Relaxed surfaces of La7YAl8O24 (Pm-3m)

Miller indices refer to the conventional cell with roughly a = 7.6 Å. A slab's termination, or an adsorbate's site, needn't be the most stable one. Unless it was free, the lattice is the bulk crystal's, which may come from another functional.

A (211) slab (32 Al, 28 La, 96 O and 4 Y atoms), relaxed in r2SCAN with the first 48 atoms held:
160
Lattice="10.6762 0 0 0 13.0756 0 0 0 27.9791" pbc="T T F"
O 4.02 6.538 12.424
O 6.656 6.538 12.424
O 1.318 0.026 12.462
O 4 0 12.458
O 6.676 0 12.458
O 9.358 0.026 12.462
O 1.338 6.532 12.45
O 9.338 6.532 12.45
Y 0 2.179 13.223
O 2.637 2.179 13.223
La 5.338 2.179 13.223
O 8.039 2.179 13.223
Al 0 5.43 13.223
Al 5.338 5.454 13.205
La 0 8.717 13.223
O 2.676 8.717 13.223
La 5.338 8.717 13.223
O 8 8.717 13.223
Al 0 12.005 13.223
Al 5.338 11.98 13.24
O 1.318 4.332 13.984
O 9.358 4.332 13.984
O 4 4.359 13.987
O 6.676 4.359 13.987
O 1.338 10.902 13.995
O 4.02 10.896 14.021
O 6.656 10.896 14.021
O 9.338 10.902 13.995
O 0 0.026 14.745
La 2.669 0 14.764
La 8.007 0 14.764
Al 2.654 3.263 14.755
Al 8.022 3.263 14.755
O 0 6.532 14.768
La 2.669 6.538 14.764
O 5.338 6.543 14.76
La 8.007 6.538 14.764
Al 2.684 9.813 14.773
Al 7.992 9.813 14.773
O 5.338 13.049 14.782
O 1.318 2.179 15.506
O 4 2.174 15.532
O 6.676 2.174 15.532
O 9.358 2.179 15.506
O 1.338 8.717 15.54
O 4.02 8.743 15.544
O 6.656 8.743 15.544
O 9.338 8.717 15.54
O 2.776 0.014 7.535
O 8.093 0.036 7.539
O 3.66 6.308 7.531
O 7.311 6.461 7.685
O 1.241 6.571 8.138
La 2.625 8.361 8.376
La 2.631 2.009 8.491
La 7.92 2 8.52
Al 2.546 5.424 8.635
La 7.979 8.6 8.593
O 5.497 1.849 8.745
O 5.151 8.442 8.692
O 10.232 8.587 8.67
O 0.188 1.837 8.76
Al 8.024 5.348 8.797
Y 5.299 6.252 8.786
Al 2.648 11.903 8.75
Al 7.975 11.937 8.764
O 9.352 4.278 9.132
O 3.989 4.254 9.204
O 6.667 10.849 9.194
O 1.319 10.859 9.215
O 6.686 4.331 9.349
O 1.439 4.209 9.397
O 4.002 10.972 9.375
O 9.309 11.007 9.417
Al 0.005 3.203 10.045
Al 5.315 3.206 10.047
Al 5.295 9.701 10.01
Al 10.635 9.787 9.991
O 2.549 0.019 10.14
O 7.876 0.026 10.145
O 2.859 6.504 10.12
O 8.211 6.544 10.11
La 0.06 6.567 10.08
La 10.657 0.033 10.18
La 5.288 13.063 10.174
O 1.373 8.666 10.769
O 3.909 2.146 10.86
O 9.247 2.184 10.85
O 6.768 8.794 10.859
O 6.623 2.198 11.036
O 3.987 8.874 11.049
O 1.194 2.183 11.149
O 9.36 8.791 11.061
La 2.752 4.367 11.545
La 7.983 4.334 11.636
Al 2.776 7.601 11.606
La 2.644 10.782 11.587
La 7.983 10.802 11.62
Al 2.606 1.111 11.693
Al 7.98 1.107 11.678
O 5.281 4.225 11.747
O 10.568 4.321 11.674
Al 7.987 7.607 11.652
O 0.079 10.875 11.691
O 5.412 10.904 11.702
Y 5.369 10.872 16.024
La 5.316 4.488 16.083
Al 5.322 1.026 16.217
La 10.673 4.414 16.2
La 0.021 10.946 16.205
Al 10.656 1.087 16.253
Al 0.01 7.619 16.256
Al 5.343 7.63 16.298
O 2.79 4.336 16.408
O 8.071 4.332 16.428
O 2.631 10.898 16.393
O 7.837 10.916 16.38
O 1.252 6.432 17.035
O 4.07 13 17.042
O 9.352 13.028 17.032
O 1.315 0.051 17.134
O 6.629 0.081 17.145
O 6.602 6.44 17.056
O 3.976 6.614 17.137
O 9.329 6.626 17.128
La 8.026 2.135 17.746
La 2.587 2.147 17.771
O 10.562 2.222 17.831
O 0.105 8.722 17.8
La 2.676 8.711 17.791
La 8.051 8.728 17.782
O 5.429 8.773 17.814
Al 2.638 5.524 18.006
Al 8.068 5.527 18.012
Al 2.619 11.999 17.982
Al 7.997 12.015 17.974
O 5.213 2.135 18.252
O 1.478 4.223 18.7
O 9.292 10.837 18.664
O 3.972 10.903 18.739
O 9.531 4.647 18.85
O 1.275 10.979 18.815
O 6.612 11.037 18.833
O 6.884 4.278 18.876
Al 5.364 3.625 19.04
O 4.072 4.661 18.977
Al 0.03 3.405 19.235
Y 0.097 6.787 19.223
Al 5.332 9.899 19.185
Al 10.653 9.858 19.211
La 5.211 12.97 19.219
O 2.862 0.303 19.277
O 8.129 0.316 19.282
O 2.335 6.888 19.253
O 7.809 6.895 19.268
La 10.554 0.183 19.444
La 5.496 6.814 19.487
O 10.498 8.582 20.332
O 0.033 2.16 20.417
O 5.252 8.761 20.445

A (110) slab (16 Al, 14 La, 48 O and 2 Y atoms), relaxed in r2SCAN with the first 28 atoms held:
80
Lattice="7.5492 0 0 0 10.6762 0 0 0 28.9784" pbc="T T F"
O 1.91 1.318 13.138
O 5.639 1.318 13.138
O 1.91 9.358 13.138
O 5.639 9.358 13.138
O 1.892 4 13.158
O 5.657 4 13.158
O 1.892 6.676 13.158
O 5.657 6.676 13.158
O 0 0 14.482
Al 1.898 0 14.474
O 3.775 0 14.457
Al 5.651 0 14.474
La 0 2.669 14.489
La 3.775 2.669 14.489
O 0 5.338 14.496
Al 1.898 5.338 14.504
O 3.775 5.338 14.521
Al 5.651 5.338 14.504
La 0 8.007 14.489
La 3.775 8.007 14.489
O 1.892 1.338 15.82
O 5.657 1.338 15.82
O 1.91 4.02 15.84
O 5.639 4.02 15.84
O 1.91 6.656 15.84
O 5.639 6.656 15.84
O 1.892 9.338 15.82
O 5.657 9.338 15.82
O 1.88 9.071 8.084
O 5.669 9.071 8.084
La 3.775 8.162 9.049
La 0 8.178 9.053
O 0 10.597 9.24
O 3.775 10.562 9.241
Al 1.896 10.561 9.274
Al 5.653 10.561 9.274
O 1.883 6.478 10.526
O 5.666 6.478 10.526
O 1.958 1.216 10.571
O 5.591 1.216 10.571
O 1.931 9.309 10.597
O 5.618 9.309 10.597
O 0 2.87 11.709
O 3.775 2.946 11.701
Y 3.775 10.588 11.662
La 0 0.002 11.768
Al 1.92 2.521 11.822
Al 5.63 2.521 11.822
O 0 7.989 11.826
Al 1.892 7.975 11.815
O 3.775 8 11.828
Al 5.657 7.975 11.815
La 0 5.427 11.858
La 3.775 5.434 11.867
La 0 0.089 17.12
La 3.775 0.096 17.112
O 3.775 2.662 17.15
Al 1.892 2.637 17.163
Al 5.657 2.637 17.163
O 0 2.651 17.153
La 0 5.34 17.21
Al 1.92 7.859 17.157
Al 5.63 7.859 17.157
Y 3.775 5.249 17.317
O 0 8.208 17.269
O 3.775 8.284 17.278
O 1.931 3.971 18.382
O 5.618 3.971 18.382
O 1.958 6.554 18.408
O 5.591 6.554 18.408
O 1.883 1.14 18.452
O 5.666 1.14 18.452
Al 1.896 5.223 19.704
O 3.775 5.224 19.738
Al 5.653 5.223 19.704
O 0 5.259 19.739
La 0 2.84 19.925
La 3.775 2.824 19.929
O 1.88 3.733 20.895
O 5.669 3.733 20.895

A (211) slab (32 Al, 28 La, 96 O and 4 Y atoms), relaxed in r2SCAN with the first 92 atoms held:
160
Lattice="10.6762 0 0 0 13.0756 0 0 0 31.0146" pbc="T T F"
O 0 2.174 12.429
La 2.669 2.179 12.425
O 5.338 2.185 12.421
La 8.007 2.179 12.425
Al 2.684 5.454 12.434
Al 7.992 5.454 12.434
O 0 8.743 12.407
La 2.669 8.717 12.425
O 5.338 8.691 12.444
La 8.007 8.717 12.425
Al 2.654 11.98 12.417
Al 8.022 11.98 12.417
O 1.338 4.359 13.202
O 4.02 4.385 13.205
O 6.656 4.385 13.205
O 9.338 4.359 13.202
O 1.318 10.896 13.168
O 4 10.891 13.194
O 6.676 10.891 13.194
O 9.358 10.896 13.168
Al 0 9.813 13.949
La 0 0 13.966
O 2.662 0 13.966
La 5.338 0 13.966
O 8.014 0 13.966
Al 0 3.263 13.984
Al 5.338 3.288 13.966
La 0 6.538 13.966
O 2.701 6.538 13.966
Y 5.338 6.538 13.966
O 7.975 6.538 13.966
Al 5.338 9.788 13.966
O 4 2.185 14.739
O 6.676 2.185 14.739
O 1.338 8.717 14.731
O 4.02 8.691 14.727
O 6.656 8.691 14.727
O 9.338 8.717 14.731
O 1.318 2.179 14.765
O 9.358 2.179 14.765
Al 2.654 1.096 15.516
Al 8.022 1.096 15.516
O 0 4.332 15.526
La 2.669 4.359 15.507
O 5.338 4.385 15.489
La 8.007 4.359 15.507
Al 2.684 7.621 15.498
Al 7.992 7.621 15.498
O 0 10.902 15.503
La 2.669 10.896 15.507
O 5.338 10.891 15.511
La 8.007 10.896 15.507
O 4.02 6.538 16.25
O 6.656 6.538 16.25
O 1.318 0.026 16.287
O 4 0 16.284
O 6.676 0 16.284
O 9.358 0.026 16.287
O 1.338 6.532 16.276
O 9.338 6.532 16.276
Y 0 2.179 17.048
O 2.637 2.179 17.048
La 5.338 2.179 17.048
O 8.039 2.179 17.048
Al 0 5.43 17.048
Al 5.338 5.454 17.031
La 0 8.717 17.048
O 2.676 8.717 17.048
La 5.338 8.717 17.048
O 8 8.717 17.048
Al 0 12.005 17.048
Al 5.338 11.98 17.066
O 1.318 4.332 17.809
O 9.358 4.332 17.809
O 4 4.359 17.813
O 6.676 4.359 17.813
O 1.338 10.902 17.821
O 4.02 10.896 17.847
O 6.656 10.896 17.847
O 9.338 10.902 17.821
O 0 0.026 18.571
La 2.669 0 18.589
La 8.007 0 18.589
Al 2.654 3.263 18.58
Al 8.022 3.263 18.58
O 0 6.532 18.593
La 2.669 6.538 18.589
O 5.338 6.543 18.585
La 8.007 6.538 18.589
Al 2.684 9.813 18.598
Al 7.992 9.813 18.598
O 5.338 13.049 18.608
O 8.741 10.14 7.962
O 1.43 9.803 8.205
Al 10.405 10.029 8.504
O 6.562 11.226 9.009
Al 7.701 9.794 9.34
O 10.378 11.727 9.264
La 8.298 12.639 9.272
Al 2.506 9.44 9.523
O 10.131 2.089 9.87
O 9.923 8.937 9.922
O 4.166 8.918 10.001
O 6.825 8.545 10.182
O 1.662 8.214 10.399
La 5.182 11.21 10.83
La 10.475 4.281 10.904
Al 5.334 7.804 10.914
O 2.457 10.743 10.861
O 8.256 10.734 10.904
Al 0.015 0.987 11.042
O 2.841 4.014 11.018
O 8.033 4.096 11.036
Al 0.077 7.671 10.958
La 5.267 4.403 11.104
Y 0.026 10.861 11.183
O 6.951 13.056 11.42
O 4.02 6.538 11.636
O 9.303 6.595 11.592
O 1.35 0.067 11.674
O 9.466 12.985 11.678
O 1.097 6.294 11.775
O 6.489 6.436 11.763
O 4.013 12.981 11.764
O 9.397 2.221 19.315
O 4.084 2.328 19.337
O 9.334 8.809 19.332
O 1.359 2.156 19.376
O 6.682 8.661 19.399
O 4.093 8.806 19.39
O 6.801 2.032 19.46
O 1.599 8.8 19.667
Y 5.376 10.907 19.762
La 0 4.354 19.919
Al 5.333 7.713 19.96
La 10.617 10.505 20.127
O 3.013 11.117 20.138
Al 10.592 1.099 20.216
O 2.563 4.403 20.201
La 5.176 4.417 20.17
O 8.024 4.413 20.212
O 7.904 11.05 20.181
Al 5.212 1.171 20.29
O 3.586 0.477 20.906
O 1.135 0.111 21.141
O 8.894 0.285 21.084
O 4.677 6.663 21.147
O 6.04 12.766 21.127
La 7.975 2.426 21.535
La 2.402 2.248 21.556
O 5.515 2.566 21.603
O 10.625 2.599 21.572
Al 2.498 12.088 21.644
Al 7.698 12.117 21.582
La 3.027 9.141 21.717
O 5.161 10.059 21.762
O 1.4 10.593 22.046
Al 5.37 11.622 22.624
O 3.692 11.911 22.972
O 7.053 11.717 23.145

A (210) slab (32 Al, 28 La, 96 O and 4 Y atoms), relaxed in r2SCAN with the first 60 atoms held:
160
Lattice="7.5492 0 0 0 16.8806 0 0 0 28.315" pbc="T T F"
O 1.91 6.773 12.034
O 5.639 6.773 12.034
O 3.775 10.942 12.034
O 0 10.966 12.042
Al 1.898 10.958 12.04
Al 5.651 10.958 12.04
O 1.892 15.197 12.042
O 5.657 15.197 12.042
O 0 2.53 12.051
Al 1.898 2.527 12.059
O 3.775 2.522 12.075
Al 5.651 2.527 12.059
O 1.91 0.854 12.909
O 5.639 0.854 12.909
La 0 5.064 12.889
La 3.775 5.064 12.889
O 1.91 9.274 12.868
O 5.639 9.274 12.868
La 0 13.504 12.889
La 3.775 13.504 12.889
O 1.91 3.356 13.743
O 5.639 3.356 13.743
O 0 7.598 13.726
Al 1.898 7.601 13.718
O 3.775 7.606 13.702
Al 5.651 7.601 13.718
O 1.892 11.812 13.735
O 5.657 11.812 13.735
O 0 16.043 13.735
Al 1.898 16.051 13.737
O 3.775 16.067 13.743
Al 5.651 16.051 13.737
La 0 1.688 14.577
Y 3.775 1.688 14.577
O 1.892 5.906 14.572
O 5.657 5.906 14.572
La 0 10.128 14.577
La 3.775 10.128 14.577
O 1.892 14.351 14.581
O 5.657 14.351 14.581
O 1.91 0.02 15.41
O 5.639 0.02 15.41
O 0 4.214 15.418
Al 1.898 4.206 15.416
O 3.775 4.189 15.41
Al 5.651 4.206 15.416
O 1.892 8.445 15.418
O 5.657 8.445 15.418
O 0 12.658 15.427
Al 1.898 12.656 15.435
Al 5.651 12.656 15.435
O 3.775 12.65 15.451
O 1.91 2.522 16.244
O 5.639 2.522 16.244
La 0 6.752 16.265
La 3.775 6.752 16.265
O 1.91 10.983 16.285
O 5.639 10.983 16.285
La 0 15.193 16.265
La 3.775 15.193 16.265
O 1.9 2.531 8.069
O 5.649 2.531 8.069
La 0 6.719 8.092
La 3.775 6.711 8.09
O 1.869 10.98 8.092
O 5.681 10.98 8.092
La 0 15.144 8.082
O 3.775 9.049 8.345
Y 3.775 15.2 8.334
O 3.775 0.55 8.405
O 0 0.597 8.442
O 1.857 5.263 8.481
O 5.692 5.263 8.481
O 0 9.074 8.539
O 1.979 13.77 8.452
O 5.57 13.77 8.452
Al 1.897 0.911 8.771
Al 5.652 0.911 8.771
Al 1.927 9.349 8.792
Al 5.622 9.349 8.792
La 3.775 11.786 9.247
La 0 3.324 9.276
La 3.775 3.329 9.281
O 1.903 7.596 9.343
O 5.646 7.596 9.343
La 0 11.727 9.272
O 1.889 16.051 9.401
O 5.661 16.051 9.401
O 3.775 5.938 10.278
O 0 5.985 10.309
O 0 14.357 10.263
O 3.775 14.412 10.346
O 1.899 1.568 10.433
O 5.65 1.568 10.433
Al 1.899 5.899 10.374
Al 5.65 5.899 10.374
Al 1.886 14.325 10.375
Al 5.663 14.325 10.375
O 1.992 9.947 10.458
O 5.558 9.947 10.458
O 1.882 4.206 11.081
O 5.667 4.206 11.081
O 1.893 12.628 11.056
O 5.656 12.628 11.056
La 0 0.06 11.379
La 3.775 0.065 11.409
La 0 8.469 11.356
Y 3.775 8.579 11.536
O 0 0.892 17.029
O 3.775 0.874 17.007
O 0 9.349 17.033
O 3.775 9.287 17.034
Al 1.894 0.846 17.123
Al 5.655 0.846 17.123
O 1.892 5.024 17.065
O 5.658 5.024 17.065
Al 1.907 9.288 17.149
Al 5.642 9.288 17.149
O 1.931 13.475 17.072
O 5.618 13.475 17.072
O 1.868 7.552 17.795
O 5.682 7.552 17.795
O 1.858 15.999 17.795
O 5.691 15.999 17.795
Y 3.775 12.126 17.92
La 0 3.492 17.984
La 3.775 3.481 17.964
La 0 11.869 18.009
O 3.775 14.364 18.624
O 0 5.902 18.662
O 3.775 5.922 18.653
O 0 14.3 18.668
O 1.899 1.592 18.875
O 5.651 1.592 18.875
Al 1.887 5.924 18.905
Al 5.663 5.924 18.905
O 1.899 10.009 18.887
O 5.65 10.009 18.887
Al 1.886 14.357 18.887
Al 5.664 14.357 18.887
O 2.008 12.594 19.473
O 5.541 12.594 19.473
O 1.892 4.176 19.553
O 5.657 4.176 19.553
La 0 8.247 19.69
La 3.775 8.244 19.685
La 0 16.682 19.672
La 3.775 16.679 19.692
Al 1.894 2.631 20.322
Al 5.655 2.631 20.322
O 1.884 7.104 20.336
O 5.665 7.104 20.336
Al 1.957 11.075 20.295
Al 5.592 11.075 20.295
O 1.888 15.531 20.323
O 5.661 15.531 20.323
O 0 10.813 20.608
O 0 2.287 20.671
O 3.775 2.284 20.692
O 3.775 10.71 20.735

A (100) slab (16 Al, 14 La, 48 O and 2 Y atoms), relaxed in r2SCAN with the first 40 atoms held:
80
Lattice="7.5492 0 0 0 7.5492 0 0 0 28.874" pbc="T T F"
La 0 0 11.595
La 3.775 0 11.595
O 1.892 1.892 11.595
O 5.657 1.892 11.595
La 0 3.775 11.595
La 3.775 3.775 11.595
O 1.892 5.657 11.595
O 5.657 5.657 11.595
O 1.892 0 13.487
O 5.657 0 13.487
O 0 1.892 13.487
Al 1.898 1.898 13.493
O 3.775 1.91 13.505
Al 5.651 1.898 13.493
O 1.91 3.775 13.505
O 5.639 3.775 13.505
O 3.775 5.639 13.505
O 0 5.657 13.487
Al 1.898 5.651 13.493
Al 5.651 5.651 13.493
La 0 0 15.369
La 3.775 0 15.369
O 1.91 1.91 15.369
O 5.639 1.91 15.369
La 0 3.775 15.369
Y 3.775 3.775 15.369
O 1.91 5.639 15.369
O 5.639 5.639 15.369
Al 1.898 1.898 17.246
O 3.775 1.91 17.234
Al 5.651 1.898 17.246
O 1.91 3.775 17.234
O 5.639 3.775 17.234
O 3.775 5.639 17.234
Al 1.898 5.651 17.246
Al 5.651 5.651 17.246
O 1.892 0 17.252
O 5.657 0 17.252
O 0 1.892 17.252
O 0 5.657 17.252
O 1.936 1.936 7.734
O 5.613 1.936 7.734
O 1.936 5.613 7.734
O 5.613 5.613 7.734
La 0 0 7.889
La 3.775 0 7.857
La 0 3.775 7.857
Y 3.775 3.775 8.112
O 1.893 0 9.61
O 5.657 0 9.61
O 0 1.893 9.61
O 3.775 1.914 9.635
O 1.914 3.775 9.635
O 5.636 3.775 9.635
O 3.775 5.636 9.635
O 0 5.657 9.61
Al 1.893 1.893 9.676
Al 5.656 1.893 9.676
Al 1.893 5.656 9.676
Al 5.656 5.656 9.676
O 1.892 1.892 19.131
O 5.658 1.892 19.131
O 1.892 5.658 19.131
O 5.658 5.658 19.131
La 0 0 19.264
La 3.775 0 19.275
La 0 3.775 19.275
La 3.775 3.775 19.255
O 1.887 0 21.031
O 5.662 0 21.031
O 0 1.887 21.031
Al 1.889 1.889 20.991
O 3.775 1.886 21.037
Al 5.661 1.889 20.991
O 1.886 3.775 21.037
O 5.663 3.775 21.037
O 0 5.662 21.031
Al 1.889 5.661 20.991
O 3.775 5.663 21.037
Al 5.661 5.661 20.991
